Relaxed crystal structures

La2Pt3CuSi4 (P-4m2), relaxed in r2SCAN:
{"group": "P-4m2", "cell": {"a": 4.272, "c": 9.897}, "sites": [["La", "2g", 0, 0.5, 0.2507], ["Pt", "1a", 0, 0, 0], ["Pt", "2g", 0, 0.5, 0.6199], ["Cu", "1b", 0.5, 0.5, 0], ["Si", "1c", 0.5, 0.5, 0.5], ["Si", "1d", 0, 0, 0.5], ["Si", "2g", 0, 0.5, 0.8714]]}

La5Cu2 (C2/c), relaxed in r2SCAN:
{"group": "C2/c", "cell": {"a": 17.628, "b": 6.851, "c": 7.118, "beta": 95.84}, "sites": [["La", "4e", 0, 0.0512, 0.25], ["La", "8f", 0.0918, 0.3918, 0.9594], ["La", "8f", 0.22, 0.063, 0.3071], ["Cu", "8f", 0.11, 0.1971, 0.567]]}

Pt5Cu (C2/m), relaxed in r2SCAN:
{"group": "C2/m", "cell": {"a": 4.763, "b": 8.3, "c": 4.753, "beta": 109.54}, "sites": [["Cu", "2a", 0, 0, 0], ["Pt", "4g", 0, 0.3347, 0], ["Pt", "2d", 0, 0.5, 0.5], ["Pt", "4h", 0, 0.1646, 0.5]]}

La2CuSi2 (C2/m), relaxed in r2SCAN:
{"group": "C2/m", "cell": {"a": 11.249, "b": 4.282, "c": 10.83, "beta": 117.97}, "sites": [["La", "4i", 0.1158, 0, 0.4135], ["La", "4i", 0.2867, 0, 0.8517], ["Cu", "4i", 0.4511, 0, 0.1872], ["Si", "4i", 0.0349, 0, 0.9113], ["Si", "4i", 0.4014, 0, 0.3841]]}

La2CuSi2 (C2/m), relaxed in r2SCAN:
{"group": "C2/m", "cell": {"a": 11.551, "b": 4.258, "c": 10.474, "beta": 118.01}, "sites": [["La", "4i", 1.0064, 0, 0.3421], ["La", "4i", 0.1913, 0, 0.1044], ["Cu", "4i", 0.2915, 0, 0.6551], ["Si", "4i", 0.3178, 0, 0.4327], ["Si", "4i", 0.4969, 0, 0.1162]]}

La2NiSi2 (C2/m), no spin, relaxed in r2SCAN:
{"group": "C2/m", "cell": {"a": 11.506, "b": 4.152, "c": 10.333, "beta": 117.5}, "sites": [["La", "4i", 1.0055, 0, 0.3457], ["La", "4i", 0.196, 0, 0.1084], ["Ni", "4i", 0.293, 0, 0.6634], ["Si", "4i", 0.3028, 0, 0.438], ["Si", "4i", 0.502, 0, 0.1198]]}

La2NiSi2 (C2/m), no spin, relaxed in r2SCAN:
{"group": "C2/m", "cell": {"a": 11.13, "b": 4.208, "c": 10.84, "beta": 117.79}, "sites": [["La", "4i", 0.1127, 0, 0.4039], ["La", "4i", 0.2881, 0, 0.8577], ["Ni", "4i", 0.4574, 0, 0.1933], ["Si", "4i", 0.0352, 0, 0.9092], ["Si", "4i", 0.4028, 0, 0.3829]]}
